Relaxed structures: Fm-3m Pd(100) on Fm-3m MgO(100)

9 cells of Pd(100) on 8 of MgO(100), with [01-1] along [001]; the film is strained by +1.2% and +1.2% in the plane and −1.9% along its normal. The learned potential PET-MAD placed the film on the substrate, for up to three pairs of terminations. DFT then relaxed up to 6 Å on each side of the interface, with the rest of the substrate held and the rest of the film rigid, and the same atoms of each slab alone.

The strained slab of Fm-3m Pd(100) alone (Pd54), relaxed in r2SCAN+rVV10:
54
Lattice="5.9181 5.9181 0 -5.9181 5.9181 0 0 0 23.04" pbc="T T F"
Pd -0.509 1.453 6.793
Pd -2.479 3.427 6.792
Pd 1.464 3.427 6.793
Pd -4.453 5.402 6.792
Pd -0.508 5.401 6.793
Pd 3.438 5.4 6.792
Pd -2.479 7.373 6.793
Pd 1.465 7.372 6.792
Pd -0.508 9.346 6.792
Pd -0.508 3.427 8.686
Pd -2.48 5.4 8.686
Pd 1.465 5.399 8.686
Pd -4.453 7.373 8.686
Pd -0.507 7.373 8.687
Pd 3.437 7.372 8.686
Pd -2.481 9.345 8.686
Pd 1.466 9.346 8.685
Pd -0.508 11.318 8.687
Pd -0.509 1.454 10.574
Pd -2.481 3.427 10.574
Pd 1.464 3.426 10.574
Pd -4.453 5.4 10.574
Pd -0.508 5.399 10.574
Pd 3.437 5.399 10.574
Pd -2.48 7.372 10.574
Pd 1.465 7.372 10.574
Pd -0.508 9.345 10.574
Pd -0.508 3.426 12.466
Pd -2.481 5.399 12.466
Pd 1.464 5.399 12.466
Pd -4.454 7.372 12.466
Pd -0.508 7.372 12.466
Pd 3.437 7.372 12.466
Pd -2.481 9.344 12.466
Pd 1.464 9.344 12.466
Pd -0.508 11.317 12.466
Pd -0.508 1.453 14.357
Pd -2.481 3.426 14.357
Pd 1.464 3.426 14.357
Pd -4.454 5.399 14.357
Pd -0.508 5.399 14.357
Pd 3.437 5.399 14.357
Pd -2.481 7.371 14.357
Pd 1.464 7.371 14.357
Pd -0.508 9.344 14.357
Pd -0.509 3.426 16.237
Pd -2.481 5.398 16.237
Pd 1.464 5.398 16.237
Pd -4.454 7.371 16.237
Pd -0.509 7.371 16.237
Pd 3.437 7.371 16.237
Pd -2.481 9.344 16.237
Pd 1.464 9.344 16.237
Pd -0.509 11.316 16.237
